Relaxed structures from a DFT study of SiBr3I adsorbed on Si-terminated tetragonal MoSi2(112)

They can include metastable forms and reference structures, such as a clean host or a free molecule. Learned potentials proposed many of the starting structures, and made any amorphous part.

A slab (Br3IMo24Si61), relaxed in rev-vdW-DF2 with the first 48 atoms held:
89
Lattice="12.8556 0 0 -3.222 9.6417 0 0 0 27.5" pbc="T T F"
Si 3.178 3.18 6
Si 9.606 3.18 6
Si -0.039 6.394 6
Si 6.389 6.394 6
Si 3.172 9.608 6
Si 9.6 9.608 6
Si 5.609 2.397 6.673
Si 12.036 2.397 6.673
Si 2.392 5.611 6.673
Si 8.82 5.611 6.673
Si -0.825 8.825 6.673
Si 5.603 8.825 6.673
Mo 1.581 1.583 7.321
Mo 8.009 1.583 7.321
Mo 4.793 4.797 7.321
Mo 11.22 4.797 7.321
Mo 1.576 8.011 7.321
Mo 8.004 8.011 7.321
Si 3.982 0.769 7.968
Si 10.41 0.769 7.968
Si 0.765 3.983 7.968
Si 7.193 3.983 7.968
Si 3.977 7.197 7.968
Si 10.404 7.197 7.968
Si 3.196 3.199 8.641
Si 9.624 3.199 8.641
Si -0.02 6.413 8.641
Si 6.407 6.413 8.641
Si 3.191 9.627 8.641
Si 9.619 9.627 8.641
Mo 5.597 2.385 9.289
Mo 12.024 2.385 9.289
Mo 2.38 5.599 9.289
Mo 8.808 5.599 9.289
Mo -0.836 8.813 9.289
Mo 5.591 8.813 9.289
Si 1.57 1.571 9.937
Si 7.997 1.571 9.937
Si 4.781 4.785 9.937
Si 11.209 4.785 9.937
Si 1.564 7.999 9.937
Si 7.992 7.999 9.937
Si 4 0.787 10.609
Si 10.428 0.787 10.609
Si 0.784 4.001 10.609
Si 7.212 4.001 10.609
Si 3.995 7.215 10.609
Si 10.423 7.215 10.609
Mo 3.189 3.188 11.262
Mo 9.616 3.192 11.263
Mo -0.028 6.403 11.262
Mo 6.4 6.403 11.264
Mo 3.181 9.616 11.258
Mo 9.613 9.616 11.267
Si 12.036 2.409 11.832
Si 2.393 5.618 11.849
Si 5.598 8.834 11.834
Si 5.611 2.401 11.859
Si 8.82 5.616 11.857
Si -0.823 8.829 11.853
Si 1.597 1.57 12.725
Si 8.014 1.572 12.739
Si 4.803 4.783 12.731
Si 11.229 4.788 12.732
Si 1.585 7.999 12.732
Si 8.016 7.997 12.729
Mo 4.024 0.808 13.171
Mo 10.452 0.808 13.153
Mo 0.808 4.021 13.168
Mo 7.236 4.021 13.168
Mo -2.409 7.234 13.172
Mo 4.018 7.236 13.17
Si 9.648 3.147 13.864
Si 3.223 3.152 13.86
Si 0.004 6.366 13.86
Si 6.434 6.361 13.863
Si 3.214 9.585 13.854
Si 9.638 9.572 13.868
Si -0.607 2.293 14.289
Si 2.6 5.519 14.327
Si 9.028 5.514 14.342
Si -0.616 8.733 14.334
Si 5.82 8.732 14.289
Si 5.812 2.309 14.356
I 8.215 1.617 17.17
Br 7.658 8.452 17.36
Br 11.966 2.248 17.541
Si 10.334 0.829 18.125
Br 10.226 0.754 20.337

A slab (Br3IMo24Si61), relaxed in rev-vdW-DF2 with the first 48 atoms held:
89
Lattice="12.8556 0 0 -3.222 9.6417 0 0 0 27.5" pbc="T T F"
Si 3.178 3.18 6
Si 9.606 3.18 6
Si -0.039 6.394 6
Si 6.389 6.394 6
Si 3.172 9.608 6
Si 9.6 9.608 6
Si 5.609 2.397 6.673
Si 12.036 2.397 6.673
Si 2.392 5.611 6.673
Si 8.82 5.611 6.673
Si -0.825 8.825 6.673
Si 5.603 8.825 6.673
Mo 1.581 1.583 7.321
Mo 8.009 1.583 7.321
Mo 4.793 4.797 7.321
Mo 11.22 4.797 7.321
Mo 1.576 8.011 7.321
Mo 8.004 8.011 7.321
Si 3.982 0.769 7.968
Si 10.41 0.769 7.968
Si 0.765 3.983 7.968
Si 7.193 3.983 7.968
Si 3.977 7.197 7.968
Si 10.404 7.197 7.968
Si 3.196 3.199 8.641
Si 9.624 3.199 8.641
Si -0.02 6.413 8.641
Si 6.407 6.413 8.641
Si 3.191 9.627 8.641
Si 9.619 9.627 8.641
Mo 5.597 2.385 9.289
Mo 12.024 2.385 9.289
Mo 2.38 5.599 9.289
Mo 8.808 5.599 9.289
Mo -0.836 8.813 9.289
Mo 5.591 8.813 9.289
Si 1.57 1.571 9.937
Si 7.997 1.571 9.937
Si 4.781 4.785 9.937
Si 11.209 4.785 9.937
Si 1.564 7.999 9.937
Si 7.992 7.999 9.937
Si 4 0.787 10.609
Si 10.428 0.787 10.609
Si 0.784 4.001 10.609
Si 7.212 4.001 10.609
Si 3.995 7.215 10.609
Si 10.423 7.215 10.609
Mo 3.191 3.189 11.267
Mo 9.615 3.189 11.262
Mo -0.029 6.406 11.263
Mo 6.4 6.403 11.262
Mo 3.184 9.617 11.262
Mo 9.611 9.615 11.261
Si 12.032 2.406 11.834
Si 2.391 5.624 11.832
Si 5.604 8.833 11.85
Si 5.61 2.4 11.854
Si 8.821 5.615 11.855
Si -0.824 8.829 11.86
Si 1.594 1.569 12.726
Si 8.018 1.572 12.734
Si 4.808 4.785 12.723
Si 11.228 4.785 12.738
Si 1.583 8.002 12.736
Si 8.013 7.996 12.729
Mo 4.024 0.806 13.169
Mo 10.453 0.807 13.17
Mo 0.808 4.023 13.153
Mo 7.234 4.022 13.17
Mo -2.409 7.234 13.171
Mo 4.019 7.235 13.168
Si 3.216 3.146 13.868
Si 9.647 3.153 13.861
Si 0.004 6.365 13.863
Si 6.433 6.365 13.86
Si 3.217 9.582 13.86
Si 9.647 9.571 13.857
Si -0.586 2.293 14.288
Si 5.807 2.312 14.336
Si 2.601 5.511 14.29
Si 9.023 5.522 14.341
Si 5.816 8.73 14.326
Si -0.623 8.734 14.354
I 1.675 1.751 17.2
Br -1.176 4.366 17.312
Br 2.239 5.51 17.555
Si 0.833 3.864 18.122
Br 0.724 3.76 20.332

A slab (Br3IMo24Si61), relaxed in rev-vdW-DF2 with the first 48 atoms held:
89
Lattice="12.8556 0 0 -3.222 9.6417 0 0 0 27.5" pbc="T T F"
Si 3.178 3.18 6
Si 9.606 3.18 6
Si -0.039 6.394 6
Si 6.389 6.394 6
Si 3.172 9.608 6
Si 9.6 9.608 6
Si 5.609 2.397 6.673
Si 12.036 2.397 6.673
Si 2.392 5.611 6.673
Si 8.82 5.611 6.673
Si -0.825 8.825 6.673
Si 5.603 8.825 6.673
Mo 1.581 1.583 7.321
Mo 8.009 1.583 7.321
Mo 4.793 4.797 7.321
Mo 11.22 4.797 7.321
Mo 1.576 8.011 7.321
Mo 8.004 8.011 7.321
Si 3.982 0.769 7.968
Si 10.41 0.769 7.968
Si 0.765 3.983 7.968
Si 7.193 3.983 7.968
Si 3.977 7.197 7.968
Si 10.404 7.197 7.968
Si 3.196 3.199 8.641
Si 9.624 3.199 8.641
Si -0.02 6.413 8.641
Si 6.407 6.413 8.641
Si 3.191 9.627 8.641
Si 9.619 9.627 8.641
Mo 5.597 2.385 9.289
Mo 12.024 2.385 9.289
Mo 2.38 5.599 9.289
Mo 8.808 5.599 9.289
Mo -0.836 8.813 9.289
Mo 5.591 8.813 9.289
Si 1.57 1.571 9.937
Si 7.997 1.571 9.937
Si 4.781 4.785 9.937
Si 11.209 4.785 9.937
Si 1.564 7.999 9.937
Si 7.992 7.999 9.937
Si 4 0.787 10.609
Si 10.428 0.787 10.609
Si 0.784 4.001 10.609
Si 7.212 4.001 10.609
Si 3.995 7.215 10.609
Si 10.423 7.215 10.609
Mo 3.189 3.189 11.264
Mo 9.616 3.189 11.262
Mo -0.03 6.402 11.258
Mo 6.402 6.403 11.267
Mo 3.183 9.62 11.263
Mo 9.611 9.616 11.262
Si 12.038 2.404 11.849
Si 2.387 5.62 11.834
Si 5.602 8.837 11.832
Si 5.609 2.402 11.857
Si 8.821 5.615 11.853
Si -0.822 8.829 11.859
Si 1.592 1.569 12.731
Si 8.018 1.574 12.732
Si 4.804 4.783 12.728
Si 11.229 4.785 12.732
Si 1.581 8 12.739
Si 8.02 7.998 12.725
Mo 4.025 0.807 13.168
Mo 10.452 0.807 13.168
Mo 0.806 4.022 13.17
Mo 7.236 4.02 13.172
Mo -2.409 7.236 13.171
Mo 4.019 7.236 13.153
Si 3.223 3.147 13.863
Si 9.649 3.152 13.86
Si 0.002 6.371 13.854
Si 6.427 6.358 13.868
Si 3.215 9.575 13.864
Si 9.645 9.58 13.86
Si -0.612 2.305 14.327
Si 5.817 2.3 14.342
Si 2.608 5.518 14.29
Si 9.029 5.519 14.334
Si 5.816 8.721 14.288
Si -0.621 8.737 14.356
I 1.787 8.049 17.171
Br 4.453 5.244 17.362
Br 5.538 8.682 17.538
Si 3.907 7.263 18.125
Br 3.801 7.19 20.338

A slab (Br3IMo24Si61), relaxed in rev-vdW-DF2 with the first 48 atoms held:
89
Lattice="12.8556 0 0 -3.222 9.6417 0 0 0 27.5" pbc="T T F"
Si 3.178 3.18 6
Si 9.606 3.18 6
Si -0.039 6.394 6
Si 6.389 6.394 6
Si 3.172 9.608 6
Si 9.6 9.608 6
Si 5.609 2.397 6.673
Si 12.036 2.397 6.673
Si 2.392 5.611 6.673
Si 8.82 5.611 6.673
Si -0.825 8.825 6.673
Si 5.603 8.825 6.673
Mo 1.581 1.583 7.321
Mo 8.009 1.583 7.321
Mo 4.793 4.797 7.321
Mo 11.22 4.797 7.321
Mo 1.576 8.011 7.321
Mo 8.004 8.011 7.321
Si 3.982 0.769 7.968
Si 10.41 0.769 7.968
Si 0.765 3.983 7.968
Si 7.193 3.983 7.968
Si 3.977 7.197 7.968
Si 10.404 7.197 7.968
Si 3.196 3.199 8.641
Si 9.624 3.199 8.641
Si -0.02 6.413 8.641
Si 6.407 6.413 8.641
Si 3.191 9.627 8.641
Si 9.619 9.627 8.641
Mo 5.597 2.385 9.289
Mo 12.024 2.385 9.289
Mo 2.38 5.599 9.289
Mo 8.808 5.599 9.289
Mo -0.836 8.813 9.289
Mo 5.591 8.813 9.289
Si 1.57 1.571 9.937
Si 7.997 1.571 9.937
Si 4.781 4.785 9.937
Si 11.209 4.785 9.937
Si 1.564 7.999 9.937
Si 7.992 7.999 9.937
Si 4 0.787 10.609
Si 10.428 0.787 10.609
Si 0.784 4.001 10.609
Si 7.212 4.001 10.609
Si 3.995 7.215 10.609
Si 10.423 7.215 10.609
Mo 3.189 3.188 11.262
Mo 9.615 3.191 11.263
Mo -0.028 6.403 11.263
Mo 6.4 6.402 11.264
Mo 3.182 9.617 11.262
Mo 9.614 9.617 11.27
Si 12.032 2.413 11.823
Si 2.394 5.619 11.849
Si 5.597 8.834 11.834
Si 5.609 2.402 11.856
Si 8.82 5.615 11.857
Si -0.823 8.827 11.854
Si 1.602 1.57 12.719
Si 8.015 1.57 12.736
Si 4.803 4.782 12.73
Si 11.229 4.786 12.736
Si 1.586 7.998 12.731
Si 8.016 7.995 12.724
Mo 4.023 0.808 13.171
Mo 10.451 0.808 13.154
Mo 0.81 4.022 13.167
Mo 7.236 4.021 13.171
Mo -2.409 7.234 13.174
Mo 4.018 7.235 13.171
Si 3.223 3.15 13.861
Si 9.65 3.144 13.864
Si 0.006 6.362 13.861
Si 6.435 6.357 13.864
Si 3.213 9.58 13.86
Si 9.636 9.564 13.87
Si -0.586 2.276 14.274
Si 5.818 2.305 14.344
Si 2.606 5.513 14.325
Si 9.035 5.509 14.345
Si -0.606 8.726 14.335
Si 5.835 8.722 14.285
Br 8.386 1.374 17.231
Br 7.735 8.42 17.354
I -0.811 2.43 17.456
Si 10.331 0.771 18.109
Br 10.173 0.709 20.317

A slab (Br3IMo24Si61), relaxed in rev-vdW-DF2 with the first 48 atoms held:
89
Lattice="12.8556 0 0 -3.222 9.6417 0 0 0 27.5" pbc="T T F"
Si 3.178 3.18 6
Si 9.606 3.18 6
Si -0.039 6.394 6
Si 6.389 6.394 6
Si 3.172 9.608 6
Si 9.6 9.608 6
Si 5.609 2.397 6.673
Si 12.036 2.397 6.673
Si 2.392 5.611 6.673
Si 8.82 5.611 6.673
Si -0.825 8.825 6.673
Si 5.603 8.825 6.673
Mo 1.581 1.583 7.321
Mo 8.009 1.583 7.321
Mo 4.793 4.797 7.321
Mo 11.22 4.797 7.321
Mo 1.576 8.011 7.321
Mo 8.004 8.011 7.321
Si 3.982 0.769 7.968
Si 10.41 0.769 7.968
Si 0.765 3.983 7.968
Si 7.193 3.983 7.968
Si 3.977 7.197 7.968
Si 10.404 7.197 7.968
Si 3.196 3.199 8.641
Si 9.624 3.199 8.641
Si -0.02 6.413 8.641
Si 6.407 6.413 8.641
Si 3.191 9.627 8.641
Si 9.619 9.627 8.641
Mo 5.597 2.385 9.289
Mo 12.024 2.385 9.289
Mo 2.38 5.599 9.289
Mo 8.808 5.599 9.289
Mo -0.836 8.813 9.289
Mo 5.591 8.813 9.289
Si 1.57 1.571 9.937
Si 7.997 1.571 9.937
Si 4.781 4.785 9.937
Si 11.209 4.785 9.937
Si 1.564 7.999 9.937
Si 7.992 7.999 9.937
Si 4 0.787 10.609
Si 10.428 0.787 10.609
Si 0.784 4.001 10.609
Si 7.212 4.001 10.609
Si 3.995 7.215 10.609
Si 10.423 7.215 10.609
Mo 3.193 3.19 11.268
Mo 9.618 3.191 11.262
Mo -0.028 6.4 11.27
Mo 6.41 6.399 11.255
Mo 3.177 9.624 11.259
Mo 9.616 9.62 11.258
Si 5.604 2.404 11.845
Si 2.384 5.616 11.839
Si 8.814 5.622 11.842
Si -0.827 8.829 11.843
Si 5.608 8.83 11.837
Si 12.042 2.403 11.856
Si 1.591 1.576 12.738
Si 8.014 1.567 12.712
Si 4.8 4.798 12.742
Si 11.247 4.785 12.729
Si 1.592 7.979 12.738
Si 8.011 7.995 12.728
Mo 10.44 0.797 13.142
Mo 4.019 7.231 13.123
Mo 4.021 0.802 13.177
Mo 0.804 4.004 13.18
Mo 7.232 4.014 13.171
Mo -2.41 7.234 13.167
Si 9.619 9.579 13.841
Si 9.657 3.116 13.856
Si 3.2 3.154 13.862
Si -0.007 6.307 13.942
Si 6.423 6.363 13.86
Si 3.212 9.555 13.86
Si 5.819 2.291 14.309
Si 9.082 5.469 14.298
Si -0.58 8.683 14.296
Si 5.769 8.747 14.298
Si -0.638 2.257 14.435
Si 2.632 5.525 14.38
Br 2.947 5.9 16.658
Br -0.849 5.805 16.796
I 11.714 1.89 16.969
Si 0.794 4.056 17.011
Br 1.104 4.035 19.293
